Relaxed surfaces of AgCuAl2Te4 (I-4)

Miller indices refer to the conventional cell with roughly a = 6.2 Å, c = 11.9 Å. A slab's termination, or an adsorbate's site, needn't be the most stable one. Unless it was free, the lattice is the bulk crystal's, which may come from another functional.

A (101) slab (3 Ag, 6 Al, 3 Cu and 12 Te atoms), relaxed in r2SCAN+rVV10 with the first 10 atoms held:
24
Lattice="6.1608 0 0 -3.0804 6.7655 0 0 0 30.1079" pbc="T T F"
Cu 3.08 2.681 11.938
Te 1.619 0.686 12.685
Al 0 5.363 13.309
Te 4.654 3.295 13.893
Al 0 1.279 14.68
Te 1.461 6.08 15.368
Ag 3.08 3.96 16.051
Te 1.506 1.82 16.776
Cu 0 6.642 17.423
Te -1.461 4.647 18.17
Te 1.493 3.381 7.184
Te -1.502 6.003 8.16
Al 2.622 1.547 8.49
Al 0.013 4.113 9.168
Te 4.636 2.073 9.991
Ag -2.9 6.669 10.435
Te 1.521 4.651 11.282
Al 0.004 2.568 18.795
Te 4.685 0.461 19.368
Al 3.169 5.247 20.258
Te 1.581 3.175 20.808
Ag 2.719 0.559 21.214
Cu -0.228 4.588 21.685
Te -2.101 5.812 22.62

A (101) slab (3 Ag, 6 Al, 3 Cu and 12 Te atoms), relaxed in r2SCAN+rVV10 with the first 10 atoms held:
24
Lattice="6.1608 0 0 -3.0804 6.7655 0 0 0 30.1714" pbc="T T F"
Te 1.461 6.08 12.001
Ag 3.08 3.96 12.685
Te 1.506 1.82 13.409
Cu 0 6.642 14.056
Te -1.461 4.647 14.804
Al 0 2.558 15.428
Te 4.654 0.49 16.011
Al 3.08 5.239 16.799
Te 1.461 3.275 17.486
Ag 3.08 1.155 18.17
Te 1.051 4.483 7.591
Ag 3.03 6.033 8.235
Cu 2.701 3.24 9.026
Te 1.746 0.794 9.368
Al 0.115 5.365 9.842
Te -1.457 3.349 10.557
Al 0.003 1.264 11.314
Te -1.595 5.77 18.887
Cu 0.088 3.922 19.583
Te 4.82 1.849 20.211
Al 3.079 6.422 20.959
Al 2.628 2.233 21.492
Te 1.437 4.511 21.702
Te 1.611 0.356 22.854

A (110) slab (3 Ag, 6 Al, 3 Cu and 12 Te atoms), relaxed in r2SCAN+rVV10 with the first 8 atoms held:
24
Lattice="7.4337 0 0 -2.328 7.0598 0 0 0 25.4024" pbc="T T F"
Ag 0 0 11.588
Te 0.046 2.753 11.62
Al 2.553 3.53 11.588
Te 2.506 6.154 11.556
Te 3.848 2.632 13.687
Al 3.717 0 13.766
Cu -1.164 3.53 13.766
Te -1.07 6.111 13.846
Te 2.448 6.349 6.86
Te -0.196 2.642 7.227
Ag 2.176 3.885 7.886
Al 6.817 0.196 7.987
Cu 1.71 6.999 9.216
Te -0.951 6.238 9.297
Al -1.169 3.615 9.431
Te 3.85 2.555 9.537
Al -0.001 0.053 15.949
Te 0.115 2.68 15.865
Te 2.628 6.199 15.911
Ag 2.93 3.367 16.236
Al 5.73 3.687 17.438
Cu 3.376 0.345 17.488
Te -1.175 6.189 18.106
Te 3.852 2.516 18.669

A (102) slab (5 Ag, 10 Al, 5 Cu and 20 Te atoms), relaxed in r2SCAN+rVV10 with the first 8 atoms held:
40
Lattice="6.1608 0 0 0 17.2323 0 0 0 23.1925" pbc="T T F"
Te 1.574 4.073 11.507
Al 3.08 1.911 11.612
Al 3.08 6.22 11.612
Cu 3.08 10.528 11.612
Te 1.506 12.576 11.617
Ag 3.08 14.836 11.612
Te 1.461 17.063 11.638
Te 1.619 8.398 11.686
Te 1.72 8.493 6.847
Te 1.138 4.353 7.013
Te 1.338 16.94 7.143
Te 1.432 12.698 7.343
Ag 2.406 2.11 7.926
Al 2.473 6.245 7.955
Cu 2.525 14.911 8.001
Al 2.642 10.554 8.067
Ag 0.288 8.288 9.244
Cu 0.146 4.009 9.349
Al 0.066 17.069 9.334
Te 4.585 6.15 9.45
Te 4.641 14.915 9.364
Te 4.67 1.978 9.496
Al 6.102 12.781 9.496
Te 4.686 10.522 9.588
Te 4.632 1.918 13.742
Te 4.636 10.456 13.685
Te 4.571 6.145 13.772
Al 6.141 12.565 13.774
Te 4.819 14.889 13.753
Cu 0.054 17.085 13.797
Al 0.008 8.266 13.859
Ag 0.476 4.122 14.064
Al 2.603 14.917 15.015
Al 2.588 2.042 15.309
Cu 2.503 6.079 15.29
Ag 2.503 10.333 15.359
Te 1.424 12.827 15.941
Te 1.46 17.016 15.985
Te 1.2 8.106 16.095
Te 1.674 4.015 16.529
